Relaxed structures: amorphous SiO2/HfO2 with an oxide layer of 75% La and 25% Be

Each slab has the added oxide between SiO2 below and HfO2 above. Learned potentials melted, quenched and relaxed it. DFT then relaxed only its middle, for up to 12 steps.

A slab (Be2Hf24La6O107Si24), relaxed in r2SCAN:
163
Lattice="10.5 0 0 0 10.5 0 0 0 29" pbc="T T F"
O 7.79 6.24 5.218
O 10.41 6.859 5.208
O 4.939 6.402 5.27
O 6.233 4.165 5.443
O 9.533 4.225 5.549
O 2.525 7.428 5.593
O 0.733 9.463 5.58
O 2.498 0.951 5.758
O 7.831 2.153 5.84
Si 6.339 5.727 5.774
Si 9.263 5.832 5.801
O 10.414 1.648 5.865
Si 0.988 7.881 5.929
O 5.089 1.95 6.002
Si 1.001 0.464 6.206
Si 6.422 2.822 6.311
Si 9.294 2.764 6.274
Si 3.802 6.824 6.385
Si 3.625 1.691 6.67
O 2.949 3.075 7.157
O 3.467 5.588 7.419
O 6.349 5.993 7.38
O 9.305 6.053 7.425
O 4.55 7.909 7.35
O 0.857 7.606 7.531
O 0.977 0.293 7.812
O 1.061 4.887 7.768
O 3.947 0.714 7.903
O 9.174 3.035 7.898
O 6.599 3.22 7.898
O 7.126 8.416 7.855
Si 2.572 4.368 8.031
Si 5.906 7.375 8.085
Si 0.24 6.236 8.161
O 9.079 9.995 8.544
O 6.504 0.295 8.648
Si 7.905 3.385 8.875
Si 7.565 9.588 8.874
Si 5.03 0.708 9.066
Si 0.043 10.423 9.142
O 2.988 4.143 9.555
O 7.852 4.73 9.747
O 0.167 6.445 9.711
O 5.658 7.484 9.658
O 7.745 2.172 10.003
O 0.825 9.368 10.084
O 10.002 1.032 10.236
O 4.653 1.077 10.488
O 7.754 9.837 10.51
Si 8.464 0.938 10.84
Si 3.197 4.702 11.088
O 4.285 5.926 11.095
Si 5.468 7 11.216
Si 0.353 6.116 11.287
Si 7.907 5.111 11.366
O 1.723 5.304 11.492
O 7.035 6.528 11.551
O 9.484 5.356 11.655
Si 1.022 9.069 11.71
O 0.355 7.574 11.993
O 2.607 9.052 11.985
O 3.713 3.603 12.091
O 5.123 8.297 12.116
O 7.244 4.037 12.332
O 8.094 0.958 12.378
La 5.66 2.017 12.514
O 0.137 9.989 12.672
La 8.275 8.766 12.973
Si 3.893 9.021 13.027
O 4.339 0.05 13.379
O 5.449 5.813 14.099
O 8.913 5.421 14.244
O 5.455 3.14 14.331
O 3.549 8.172 14.337
O 1.189 5.564 14.378
La 0.607 1.12 14.488
O 2.677 1.917 14.464
La 3.451 4.352 14.537
Hf 6.99 4.575 14.477
O 7.151 8.617 14.574
Be 3.753 0.828 14.707
Si 10.285 5.143 15.057
O 10.333 3.5 15.421
O 7.773 2.965 15.505
La 5.471 7.447 15.8
O 0.752 9.87 15.829
O 4.206 0.362 16.044
La 1.659 7.584 16.04
O 7.033 5.589 16.223
Si 9.103 2.851 16.346
O 3.728 5.769 16.407
O 10.303 5.86 16.519
O 9.662 1.361 16.554
O 3.153 8.54 17.655
O 8.918 3.651 17.807
Hf 0.056 10.384 17.765
Hf 3.815 10.427 17.851
O 0.344 8.359 17.95
O 1.915 0.728 18.098
O 1.967 3.808 18.114
O 5.39 3.99 18.076
Hf 7.103 5.214 18.121
O 1.843 6.313 18.161
O 5.838 6.72 18.328
O 5.727 9.709 18.274
O 8.652 9.801 18.309
Hf 3.582 5.234 18.388
Hf 0.091 5.395 18.552
O 8.667 6.357 18.72
Be 7.192 10.209 18.878
O 3.95 1.521 19.218
O 7.158 1.38 19.342
O 10.462 1.486 19.297
Hf 1.948 2.368 19.427
Hf 1.93 7.951 19.498
Hf 9.206 8.181 19.536
Hf 5.48 2.702 19.606
Hf 5.256 8.184 19.602
Hf 8.868 2.54 19.653
O 3.694 6.747 19.759
O 0.047 3.945 20.01
O 7.249 4.01 19.981
O 0.269 6.761 20.015
O 3.61 9.332 20.045
O 3.722 3.913 20.068
O 7.209 8.994 20.097
O 0.312 9.388 20.095
O 1.953 2.818 21.686
O 5.451 2.817 21.686
O 8.952 2.818 21.687
O 1.95 8.068 21.687
O 5.452 8.068 21.689
O 8.952 8.068 21.689
O 1.953 0.093 21.882
O 5.454 0.092 21.882
O 8.951 0.092 21.887
O 1.955 5.343 21.879
O 5.451 5.343 21.883
O 8.953 5.341 21.886
Hf 0.203 4.229 22.17
Hf 3.703 4.229 22.171
Hf 7.201 4.229 22.171
Hf 0.202 9.478 22.174
Hf 3.702 9.48 22.171
Hf 7.202 9.479 22.176
Hf 1.954 1.565 23.269
Hf 5.453 1.564 23.269
Hf 8.952 1.564 23.271
Hf 1.954 6.813 23.269
Hf 5.452 6.814 23.272
Hf 8.953 6.813 23.272
O 0.203 2.855 23.64
O 3.702 2.857 23.642
O 7.198 2.856 23.642
O 0.202 8.104 23.644
O 3.699 8.107 23.641
O 7.202 8.106 23.647
O 0.203 0.416 23.696
O 3.704 0.417 23.696
O 7.201 0.416 23.7
O 0.205 5.664 23.695
O 3.703 5.666 23.698
O 7.201 5.667 23.696

A slab (Be2Hf24La6O107Si24), relaxed in r2SCAN:
163
Lattice="10.5 0 0 0 10.5 0 0 0 29" pbc="T T F"
O 7.074 5.351 5.201
O 8.519 3.264 5.272
O 4.987 6.878 5.361
O 9.658 9.838 5.393
O 0.181 1.954 5.541
O 5.812 2.971 5.639
O 0.359 4.674 5.553
O 2.232 6.563 5.631
O 10.15 7.222 5.564
O 7.643 7.976 5.642
O 3.707 4.437 5.676
Si 7.146 3.866 5.87
Si 6.57 6.749 5.851
Si 9.993 3.36 5.964
Si 3.713 6.039 6.024
Si 0.732 6.16 6.133
Si 9.18 8.419 6.068
Si 0.029 0.477 6.192
O 3.584 1.677 6.284
Si 4.358 3.107 6.373
O 1.559 10.446 6.4
Si 2.772 0.63 7.243
O 6.54 6.491 7.44
O 7.267 3.893 7.494
O 9.779 0.637 7.637
O 9.819 3.483 7.575
O 3.912 6.239 7.628
O 9.44 8.628 7.687
O 0.684 6.24 7.763
O 3.672 9.899 7.844
O 4.418 3.445 7.943
Si 8.556 4.02 8.449
O 2.139 1.494 8.471
Si 5.299 6.483 8.452
Si 9.726 9.904 8.713
O 8.817 5.601 8.772
O 5.25 8.029 8.978
Si 10.332 6.049 9.142
Si 4.361 9.35 9.273
Si 4.515 3.869 9.476
O 5.257 5.312 9.573
O 5.212 0.128 9.842
O 8.736 3.201 9.836
O 0.489 9.698 9.754
Si 2.232 2.233 9.914
O 2.945 3.712 9.915
O 8.652 9.564 9.917
O 0.374 4.806 10.041
O 10.275 7.294 10.154
O 5.353 2.766 10.325
O 0.737 2.296 10.516
Si 10.149 3.486 10.636
O 3.46 8.863 10.573
Si 9.917 8.776 10.665
Si 4.857 1.311 10.91
O 3.185 1.412 10.963
Si 3.864 8.596 12.136
O 9.736 3.599 12.179
O 6.144 5.814 12.198
O 9.681 8.786 12.247
O 5.584 8.523 12.334
O 5.33 1.134 12.413
O 9.009 6.178 12.464
O 3.799 7.049 12.76
Si 5.458 6.973 13.013
O 2.039 4.592 13.12
Be 6.276 4.61 13.06
Si 9.131 4.715 13.161
Si 9.601 7.487 13.248
O 3.276 9.622 13.18
O 0.701 7.165 13.494
La 3.212 2.617 13.655
O 7.694 4.201 13.673
O 5.236 3.906 13.908
Si 1.242 5.647 13.992
La 6.104 10.173 14.128
O 10.219 4.956 14.352
O 8.671 7.81 14.517
O 7.842 1.203 14.572
O 5.936 6.997 14.582
Hf 6.722 2.967 15.135
La 1.975 9.123 15.211
O 2.807 0.852 15.252
O 5.303 1.524 15.31
O 1.856 5.983 15.421
O 0.423 2.498 15.703
O 10.274 9.993 15.718
Hf 9.433 1.327 15.846
O 3.227 3.396 15.924
La 4.109 5.605 16.131
Hf 7.489 7.307 16.144
O 3.842 8.242 16.221
O 8.325 3.081 16.383
O 6.418 9.176 16.44
O 5.923 3.987 16.643
Hf 3.843 1.719 16.669
La 0.184 4.452 16.796
O 8.591 5.782 16.78
Be 10.094 8.916 16.831
O 0.838 8.2 17.289
O 8.682 8.522 17.372
O 6.082 6.426 17.539
O 2.918 0.019 17.766
O 9.068 0.811 17.825
Hf 4.54 9.159 17.775
O 5.646 0.596 17.862
O 2.351 5.274 17.919
Hf 7.451 4.487 18.019
Hf 7.467 9.937 18.117
O 9.176 3.569 18.758
O 3.687 2.477 18.85
O 3.833 7.796 19.011
O 6.274 8.67 19.093
O 1.08 2.586 19.156
O 6.474 3.205 19.173
La 1.542 7.436 19.254
Hf 2.312 0.947 19.471
Hf 9.565 1.825 19.515
Hf 2.464 4.216 19.507
Hf 5.637 1.615 19.623
Hf 5.663 6.755 19.559
O 7.294 5.631 19.816
O 7.563 0.599 19.913
O 0.516 0.193 19.994
O 0.87 5.34 20.048
O 4.085 0.201 20.115
O 4.127 5.314 20.05
O 2.321 1.546 21.673
O 5.826 1.543 21.672
O 9.323 1.546 21.676
O 2.32 6.797 21.674
O 5.825 6.794 21.67
O 9.326 6.794 21.67
O 2.324 4.268 21.869
O 5.824 4.266 21.863
O 9.325 4.266 21.871
O 2.323 9.519 21.871
O 5.825 9.515 21.866
O 9.323 9.518 21.866
Hf 0.572 0.133 22.158
Hf 4.075 0.131 22.155
Hf 7.574 0.133 22.157
Hf 0.575 5.383 22.158
Hf 4.074 5.382 22.154
Hf 7.575 5.381 22.152
Hf 2.324 2.795 23.258
Hf 5.824 2.795 23.255
Hf 9.323 2.795 23.262
Hf 2.323 8.045 23.259
Hf 5.824 8.044 23.255
Hf 9.323 8.044 23.256
O 0.574 1.5 23.633
O 4.073 1.499 23.627
O 7.574 1.5 23.632
O 0.572 6.75 23.633
O 4.076 6.748 23.628
O 7.575 6.75 23.625
O 0.574 3.943 23.685
O 4.075 3.941 23.681
O 7.57 3.943 23.683
O 0.571 9.193 23.683
O 4.075 9.19 23.682
O 7.573 9.192 23.683

A slab (Be2Hf24La6O107Si24), relaxed in r2SCAN:
163
Lattice="10.5 0 0 0 10.5 0 0 0 29" pbc="T T F"
O 1.726 0.815 5.299
O 8.563 4.352 5.353
O 8.873 7.211 5.432
O 9.904 9.843 5.42
O 4.494 1.259 5.498
O 7.326 1.817 5.623
O 9.898 2.016 5.657
O 2.766 3.223 5.68
O 5.592 3.574 5.904
Si 0.227 0.651 5.961
Si 2.967 1.622 5.991
Si 8.563 2.838 6.038
Si 8.208 5.837 6.009
O 6.58 5.995 5.961
Si 5.797 2.002 6.166
O 1.761 5.754 6.185
Si 9.53 8.482 6.248
Si 2.728 4.519 6.634
Si 5.654 4.928 6.77
O 0.451 7.987 6.802
O 4.114 5.325 6.895
Si 1.43 6.865 7.336
O 8.553 8.902 7.461
O 0.432 0.506 7.577
O 2.876 1.287 7.585
O 8.64 5.703 7.579
O 5.712 1.647 7.737
O 8.455 3.114 7.652
O 2.188 3.916 8.049
O 2.737 7.598 7.966
O 6.353 4.644 8.216
Si 7.969 4.474 8.426
Si 1.719 0.686 8.56
O 0.811 6.047 8.588
O 6.681 10.021 8.879
Si 8.082 9.222 8.959
Si 6.145 1.042 9.142
Si 1.509 4.756 9.241
O 2.428 9.836 9.161
Si 2.833 8.287 9.468
O 8.139 7.758 9.591
O 9.083 10.229 9.738
O 7.424 1.809 9.8
O 1.379 1.56 9.892
O 8.174 5.014 9.96
O 2.773 5.179 10.124
O 4.322 7.872 10.111
O 4.987 1.177 10.226
O 0.49 3.941 10.189
Si 8.067 6.527 10.632
O 1.781 7.766 10.581
Si 8.433 0.893 10.671
Si 0.613 2.514 10.964
O 9.611 1.891 11.155
O 6.622 6.878 11.299
O 3.691 3.044 11.43
Si 5.03 7.126 11.395
Si 3.33 4.597 11.497
Si 4.603 1.725 11.735
O 9.275 6.689 11.683
O 4.561 5.601 11.792
O 7.813 0.237 12.01
Hf 0.448 7.724 12.012
O 0.02 9.516 12.344
O 4.009 0.417 12.448
O 1.026 2.622 12.532
O 5.844 2.159 12.708
O 2.325 4.892 12.719
O 4.695 7.934 12.765
La 5.884 9.964 13.241
La 9.817 0.768 13.424
Be 1.561 3.81 13.613
O 1.192 7.237 13.774
La 3.606 6.253 14.221
O 0.371 4.604 14.53
O 5.75 5.16 14.644
O 8.749 2.825 14.787
O 2.672 3.561 14.832
La 6.221 2.868 14.884
O 6.856 8.038 15.046
O 5.141 0.778 15.149
O 8.232 0.238 15.369
O 0.502 1.019 15.382
Si 9.632 4.035 15.384
Hf 0.31 6.688 15.496
O 8.844 5.47 15.605
O 9.711 8.319 15.693
Hf 6.877 6.203 15.874
O 2.258 6.491 16.048
Si 2.848 3.246 16.374
Hf 7.999 8.997 16.38
O 2.514 9.647 16.391
Si 1.502 0.42 16.465
Hf 4.331 0.042 16.692
O 2.69 1.593 16.679
Hf 9.12 1.466 16.793
O 10.08 3.385 16.835
O 4.399 3.562 16.804
O 5.052 6.6 16.984
O 7.364 2.303 17.146
O 5.97 9.553 17.221
O 6.612 4.732 17.413
Be 5.002 4.937 17.421
O 2.042 3.897 17.637
O 0.276 6.769 17.629
O 7.629 7.244 17.63
O 0.444 0.301 17.68
O 8.363 10.357 18.074
La 2.565 6.783 18.245
O 4.637 0.838 18.479
Hf 7.68 3.494 18.802
O 9.368 2.15 18.913
Hf 0.437 3.498 18.938
O 4.384 5.278 18.898
Hf 6.105 6.739 18.883
Hf 6.435 10.489 18.984
O 9.269 4.78 19.09
La 3.914 2.949 19.387
Hf 9.928 6.662 19.37
Hf 10.21 9.999 19.393
O 9.111 8.448 19.624
O 1.242 8.712 19.64
O 6.683 1.925 19.742
O 1.655 2.058 19.725
O 1.238 5.343 19.729
O 6.332 8.638 19.721
O 6.891 5.206 19.818
O 0.105 3.484 21.358
O 5.355 3.484 21.364
O 0.103 6.986 21.36
O 5.353 6.987 21.365
O 0.102 10.484 21.36
O 5.351 10.485 21.365
O 2.634 3.485 21.558
O 7.882 3.486 21.562
O 2.631 6.985 21.559
O 7.88 6.988 21.563
O 2.63 10.485 21.559
O 7.88 10.486 21.562
Hf 1.52 1.736 21.843
Hf 1.521 5.233 21.843
Hf 6.77 5.236 21.849
Hf 1.518 8.735 21.843
Hf 6.769 1.736 21.85
Hf 6.767 8.736 21.852
Hf 4.105 3.484 22.949
Hf 9.357 3.485 22.946
Hf 4.103 6.984 22.949
Hf 9.356 6.986 22.946
Hf 4.102 10.485 22.95
Hf 9.356 10.485 22.946
O 0.151 1.736 23.314
O 5.4 1.735 23.322
O 0.152 5.233 23.314
O 5.4 5.234 23.319
O 0.151 8.736 23.317
O 5.399 8.735 23.324
O 2.958 1.736 23.372
O 8.21 1.736 23.375
O 2.959 5.235 23.373
O 8.212 5.238 23.374
O 2.958 8.735 23.371
O 8.211 8.737 23.375

A slab (Be2Hf24La6O107Si24), relaxed in r2SCAN:
163
Lattice="10.5 0 0 0 10.5 0 0 0 29" pbc="T T F"
O 9.453 1.031 5.287
O 2.692 1.472 5.3
O 0.976 9.902 5.279
O 3.265 4.152 5.522
O 4.354 6.725 5.545
O 9.105 8.671 5.486
O 3.424 9.337 5.472
O 8.498 3.562 5.669
Si 9.963 10.041 5.799
O 0.69 3.065 5.918
Si 2.359 10.477 5.894
Si 2.338 2.895 6.05
O 5.934 4.643 5.957
O 8.193 6.123 6.013
Si 9.647 2.476 6.082
Si 4.397 5.188 6.16
Si 4.208 8.184 6.292
Si 7.524 4.675 6.397
Si 8.807 7.499 6.619
O 5.645 8.907 6.571
O 9.979 10.101 7.421
O 2.252 0.192 7.526
O 10.143 7.243 7.482
O 9.347 2.107 7.645
O 2.799 2.696 7.606
O 3.351 7.867 7.645
O 3.961 5.355 7.729
O 7.769 8.031 7.726
O 7.481 0.161 7.773
Si 6.704 9.219 7.756
O 7.533 4.379 7.984
Si 9.003 0.622 8.202
Si 2.952 1.328 8.471
Si 3.072 6.487 8.481
O 1.5 6.109 8.614
O 4.458 0.77 8.735
Si 0.242 7.088 8.923
O 5.847 9.117 9.135
Si 7.169 4.07 9.551
O 0.385 8.529 9.652
O 9.295 0.283 9.753
O 2.056 1.582 9.795
O 9.789 6.222 9.846
O 0.402 3.767 9.863
O 5.89 4.999 9.87
O 3.794 6.616 9.941
Si 4.989 10.241 9.902
O 6.788 2.576 10.04
Si 9.761 9.401 10.481
O 8.396 4.322 10.607
Si 9.944 4.849 10.629
Si 1.365 2.755 10.701
Si 5.057 6.033 10.776
O 8.505 8.42 10.754
O 3.789 9.55 10.764
O 5.913 0.481 10.967
O 6.11 7.174 11.214
O 2.567 3.641 11.319
Si 6.297 1.952 11.488
O 0.408 1.997 11.781
O 4.931 2.699 11.948
Si 7.443 7.843 11.86
O 10.467 9.796 11.876
Be 0.827 0.551 12.131
O 4.484 5.291 12.111
O 10.35 5.038 12.157
Si 3.818 3.81 12.325
Si 3.339 9.687 12.325
O 2.306 0.408 12.529
O 6.972 9.198 12.601
O 7.256 1.914 12.83
O 8.167 6.87 12.949
O 2.727 8.358 13.055
La 9.282 3.354 13.253
O 4.599 10.159 13.262
La 0.051 8.018 13.629
O 3.344 3.668 13.85
Si 5.928 9.361 13.804
O 5.418 7.904 14.252
O 0.677 3.235 14.41
Be 2.078 3.773 14.714
O 0.549 10.179 14.679
O 6.855 3.732 14.905
O 6.678 10.172 14.937
La 2.501 1.065 14.955
La 7.121 6.145 15.019
Hf 3.364 7.807 14.994
Hf 6.883 1.697 15.064
O 1.442 7.223 15.25
O 4.779 1.457 15.489
O 8.869 1.491 15.555
O 9.209 8.397 15.611
O 9.285 5.579 15.654
O 4.36 6.32 15.938
O 3.593 9.496 15.984
O 2.391 3.396 16.167
Hf 9.924 10.284 16.302
La 4.667 3.661 16.538
La 10.466 3.417 16.714
Hf 10.196 6.997 16.853
O 0.924 1.17 17.08
O 6.548 1.594 17.152
O 6.501 5.393 17.249
Hf 4.862 0.125 17.323
O 0.879 5.444 17.352
O 0.526 8.829 17.381
O 5.942 8.623 17.48
Hf 4.923 6.741 17.846
O 3.901 1.85 17.943
O 8.556 10.36 18.14
O 8.625 7.036 18.256
O 8.721 3.403 18.435
O 4.006 4.959 18.409
O 3.13 7.31 18.389
O 3.315 10.118 18.592
Hf 2.125 1.498 18.776
Hf 7.546 1.709 18.843
Hf 7.448 8.747 18.804
Hf 7.563 5.049 18.878
Hf 2.125 5.359 18.881
Hf 1.835 8.779 18.895
O 1.321 3.401 19.167
O 6.218 0.02 19.302
O 6.365 3.435 19.363
O 6.274 6.885 19.415
O 0.876 6.968 19.437
O 0.893 0.017 19.469
O 2.167 1.707 21.001
O 7.417 1.706 21.003
O 2.166 5.201 20.999
O 7.416 5.203 21.004
O 2.165 8.706 20.997
O 7.414 8.704 21.002
O 4.888 1.702 21.191
O 10.139 1.71 21.197
O 4.888 5.199 21.196
O 10.137 5.205 21.195
O 4.887 8.7 21.193
O 10.137 8.706 21.197
Hf 0.756 3.458 21.485
Hf 6.006 3.451 21.484
Hf 0.751 6.955 21.481
Hf 6.002 6.951 21.485
Hf 0.753 10.457 21.483
Hf 6.004 10.452 21.484
Hf 3.421 1.701 22.584
Hf 8.669 1.706 22.588
Hf 3.417 5.199 22.585
Hf 8.669 5.203 22.588
Hf 3.415 8.7 22.582
Hf 8.665 8.704 22.587
O 4.567 3.448 23.01
O 2.125 3.455 22.96
O 7.375 3.455 22.961
O 9.817 3.457 23.014
O 4.562 6.949 23.008
O 2.121 6.956 22.952
O 7.371 6.957 22.959
O 9.813 6.953 23.01
O 2.123 10.452 22.956
O 4.564 10.451 23.006
O 7.372 10.455 22.959
O 9.814 10.456 23.008

A slab (Be2Hf24La6O107Si24), relaxed in r2SCAN:
163
Lattice="10.5 0 0 0 10.5 0 0 0 29" pbc="T T F"
O 9.097 1.572 5.38
O 8.231 4.339 5.469
O 7.171 6.848 5.47
O 8.261 9.441 5.526
O 0.413 10.182 5.769
Si 9.341 0.075 6.031
O 5.529 4.785 6.141
O 3.192 10.084 6.121
Si 8.939 3.014 6.172
Si 7.1 5.345 6.151
Si 7.196 8.347 6.158
O 5.653 8.899 6.176
O 5.599 0.946 6.355
O 2.897 3.779 6.593
O 10.487 3.394 6.683
Si 4.717 10.113 6.741
Si 1.708 10.411 6.753
O 1.726 1.472 7.192
O 7.702 2.66 7.196
Si 4.393 4.19 7.199
Si 1.526 3.075 7.257
Si 6.295 1.896 7.493
O 9.164 0.213 7.649
O 7.541 5.536 7.71
O 7.702 8.119 7.688
O 5.116 2.912 7.895
O 1.435 9.415 8.009
O 4.138 5.215 8.432
O 4.487 10.1 8.35
O 6.744 0.899 8.684
Si 7.386 6.855 8.654
O 1.603 3.578 8.79
O 1.679 6.74 8.906
Si 8.28 0.438 8.97
O 5.848 6.997 9.153
Si 1.51 8.322 9.2
Si 1.432 5.139 9.372
O 10.276 5.088 9.449
O 9.137 1.681 9.627
Si 4.069 9.883 9.848
O 8.377 6.741 9.9
O 2.718 8.998 10.132
O 8.383 9.756 10.131
O 0.231 8.537 10.162
Si 9.038 5.347 10.439
O 7.855 4.191 10.457
O 3.768 0.824 10.551
Si 5.537 7.488 10.681
O 5.183 9.089 10.679
O 1.941 4.999 10.928
Si 9.737 1.812 11.102
Si 9.652 9.316 11.077
O 5.841 2.534 11.281
O 0.569 2.688 11.253
O 4.309 6.652 11.347
O 10.343 0.315 11.502
Si 4.393 1.916 11.597
Si 7.271 3.31 11.692
Si 1.695 3.7 11.857
O 9.524 5.498 11.946
O 6.699 7.527 11.865
O 3.135 2.874 11.965
O 8.472 2.205 12.06
O 9.707 8.643 12.527
La 1.967 10.102 12.637
O 4.481 0.947 12.927
Si 3.798 6.618 12.874
O 6.946 4.143 13.008
O 2.462 7.565 13.17
O 1.177 4.129 13.31
Si 6.462 8.002 13.395
La 10.37 6.535 13.6
O 6.364 9.64 13.639
O 3.74 5.221 13.683
O 4.979 7.418 13.8
Si 5.29 0.297 14.179
O 1.921 0.796 14.4
O 7.639 7.595 14.41
La 5.752 4.09 14.847
O 6.292 1.347 14.884
O 4.167 10.021 15.055
La 2.342 3.694 15.211
Be 7.853 6.525 15.508
Be 2.685 10.441 15.464
O 1.298 5.769 15.564
La 8.123 10.343 15.56
O 9.255 5.957 15.702
La 3.029 7.339 15.682
O 4.239 2.579 16.088
O 6.649 5.8 16.064
O 9.664 8.964 16.146
O 1.939 9.35 16.245
O 4.071 5.271 16.466
Hf 0.021 5.672 17.202
O 8.968 1.229 17.354
O 6.526 0.323 17.613
O 1.315 3.85 17.579
Hf 0.412 9.112 17.63
Hf 5.146 2.007 17.699
Hf 5.494 5.891 17.716
O 1.466 7.279 17.69
O 4.175 7.632 17.749
O 3.953 0.283 17.777
O 6.212 3.828 17.78
O 6.67 7.774 17.799
O 1.044 0.618 17.945
O 9.263 4.144 18.01
Hf 10.407 2.351 18.249
Hf 5.242 9.269 18.31
O 9.53 6.935 18.385
O 9.119 9.445 18.969
O 3.751 2.42 19.081
Hf 7.95 0.568 19.174
Hf 7.683 3.839 19.232
O 3.932 5.583 19.247
Hf 2.591 0.472 19.267
Hf 2.574 4.09 19.294
Hf 2.718 7.392 19.303
Hf 8.017 7.702 19.266
O 6.907 5.747 19.579
O 1.384 9.161 19.639
O 6.523 2.138 19.661
O 9.077 2.22 19.721
O 3.862 9.2 19.734
O 1.325 2.312 19.789
O 1.384 5.716 19.777
O 6.645 9.37 19.803
O 2.518 0.488 21.386
O 7.77 0.495 21.392
O 2.52 3.992 21.387
O 7.77 3.986 21.392
O 2.519 7.49 21.391
O 7.769 7.49 21.392
O 5.242 0.491 21.582
O 10.491 0.489 21.581
O 5.242 3.989 21.585
O 10.492 3.991 21.584
O 5.243 7.489 21.586
O 10.491 7.49 21.585
Hf 1.106 2.24 21.868
Hf 6.359 2.24 21.878
Hf 1.107 5.741 21.873
Hf 6.356 5.739 21.875
Hf 1.107 9.24 21.871
Hf 6.356 9.241 21.873
Hf 3.77 0.488 22.971
Hf 9.022 0.49 22.976
Hf 3.77 3.988 22.974
Hf 9.022 3.989 22.977
Hf 3.771 7.488 22.975
Hf 9.021 7.489 22.975
O 2.476 2.241 23.341
O 2.476 5.74 23.348
O 7.727 5.741 23.348
O 2.476 9.244 23.346
O 7.727 9.243 23.346
O 4.917 2.237 23.4
O 7.727 2.243 23.355
O 10.17 2.239 23.396
O 4.918 5.738 23.399
O 10.168 5.74 23.399
O 4.917 9.239 23.397
O 10.168 9.24 23.399

A slab (Be2Hf24La6O107Si24), relaxed in r2SCAN:
163
Lattice="10.5 0 0 0 10.5 0 0 0 29" pbc="T T F"
O 8.393 4.509 5.063
O 8.244 7.063 5.053
O 7.973 9.884 5.137
O 0.347 5.81 5.274
O 7.394 2.097 5.405
O 5.726 4.216 5.538
O 3.001 4.612 5.567
Si 9.213 5.822 5.589
O 9.852 1.128 5.741
Si 7.237 3.66 5.841
Si 8.248 0.815 5.913
Si 8.273 8.459 5.894
O 0.649 3.451 5.984
Si 1.443 4.853 6.077
O 4.195 2.248 6.174
Si 4.308 3.884 6.261
O 9.821 8.393 6.331
Si 0.405 1.994 6.621
O 1.873 1.411 6.872
O 1.326 9.439 7.141
O 9.158 5.789 7.216
Si 3.43 1.327 7.262
O 7.431 8.527 7.31
O 3.8 10.243 7.366
O 7.784 0.582 7.467
O 7.485 3.846 7.454
O 1.698 5.361 7.608
Si 0.031 8.687 7.734
O 4.382 4.26 7.865
O 3.086 7.684 7.928
O 10.147 2.132 8.017
Si 2.68 9.255 7.989
Si 8.338 4.94 8.312
Si 7.905 9.722 8.348
Si 1.965 6.646 8.547
O 0.535 7.417 8.604
O 3.798 1.893 8.734
O 9.495 9.501 8.678
Si 4.45 3.307 9.207
O 7.613 5.956 9.325
O 9.193 4.091 9.37
Si 10.161 2.831 9.451
O 2.332 9.583 9.556
O 7.11 9.779 9.748
O 1.099 3.45 9.844
O 5.878 3.214 9.987
O 2.207 6.048 10.001
O 3.543 3.918 10.399
O 9.627 1.731 10.467
Si 2.06 4.533 10.527
Si 7.973 6.106 10.923
O 7.533 7.633 11.211
Si 7.575 9.224 11.213
Si 2.354 9.912 11.166
O 3.724 0.137 11.53
O 1.029 0.33 11.538
Si 6.314 3.552 11.533
Si 9.975 0.691 11.645
O 9.418 5.912 11.551
O 9 9.898 11.581
O 6.902 5.076 11.685
O 7.42 2.451 12.002
O 1.795 4.678 12.107
O 2.127 8.59 12.107
O 6.511 9.542 12.419
O 5.134 3.419 12.639
O 9.667 1.501 13.048
La 4.749 0.785 13.366
Si 8.353 2.478 13.376
Hf 3.212 3.967 13.35
O 2.875 2.113 13.519
La 0.077 5.809 13.521
O 5.463 7.167 13.463
O 8.84 3.968 13.705
Si 6.383 8.487 13.733
Si 2.044 8.586 13.766
Be 4.205 6.654 14.23
O 7.813 7.942 14.227
O 0.501 8.272 14.239
O 2.845 7.269 14.259
O 2.622 9.998 14.323
O 7.389 1.922 14.56
La 6.949 5.465 14.561
O 4.264 5.134 14.695
O 1.788 4.31 14.783
O 5.646 9.491 14.771
La 1.299 1.323 15.142
O 9.27 5.97 15.484
O 9.466 0.495 15.735
La 9.399 8.62 15.955
O 6.027 6.803 16.168
O 3.236 2.5 16.294
Hf 7.949 1.436 16.522
Hf 2.999 4.477 16.472
O 5.869 1.134 16.884
O 8.536 3.372 16.911
O 1.303 0.043 17.034
O 5.268 4.078 17.021
La 5.395 9.114 17.049
Hf 9.586 5.084 17.256
O 1.049 4.517 17.357
O 7.64 9.909 17.508
O 3.609 6.414 17.599
Hf 4.649 2.317 17.931
Hf 5.691 5.826 17.884
O 9.534 7.059 17.887
O 3.164 3.737 18.528
O 7.591 5.207 18.462
O 6.493 7.645 18.518
O 8.465 1.608 18.721
Hf 1.592 0.159 18.88
O 3.541 0.882 18.857
Hf 1.393 3.858 19.346
O 9.876 4.433 19.305
Hf 7.312 0.071 19.44
Hf 7.981 3.399 19.428
Hf 8.211 7.227 19.376
O 3.009 8.993 19.373
Hf 3.264 6.969 19.511
O 6.08 2.239 19.551
O 0.272 9.413 19.59
O 5.475 9.742 19.619
Be 4.036 10.202 19.742
O 0.942 1.937 19.84
O 4.917 5.845 19.798
O 1.717 5.846 20.039
O 8.164 9.031 20.294
O 7.337 6.242 20.934
O 9.64 7.236 21.038
O 8.908 3.161 21.223
O 3.892 3.782 21.382
O 3.91 0.402 21.542
O 6.523 0.401 21.491
O 9.23 0.505 21.519
O 6.42 3.847 21.5
O 3.96 7.252 21.506
Hf 10.317 9.312 21.456
O 1.138 3.875 21.725
Hf 0.469 5.871 21.707
Hf 5.4 2.129 21.877
Hf 5.506 5.662 21.907
O 1.21 0.216 22.049
Hf 0.068 2.073 21.984
Hf 5.307 9.341 22.22
O 1.232 7.819 22.255
Hf 8.081 7.083 22.579
O 6.105 7.61 22.709
Hf 7.992 3.775 22.903
O 9.385 5.508 22.915
Hf 2.686 3.878 23.027
O 8.82 8.983 23.018
Hf 7.86 0.462 23.056
Hf 2.785 0.598 23.188
Hf 2.926 7.224 23.164
O 4.033 2.199 23.418
O 6.754 2.214 23.386
O 6.955 5.449 23.405
O 4.111 5.49 23.427
O 9.229 2.132 23.537
O 1.657 5.633 23.468
O 1.555 2.208 23.59
O 3.487 9.179 23.613
O 6.244 10.019 23.795
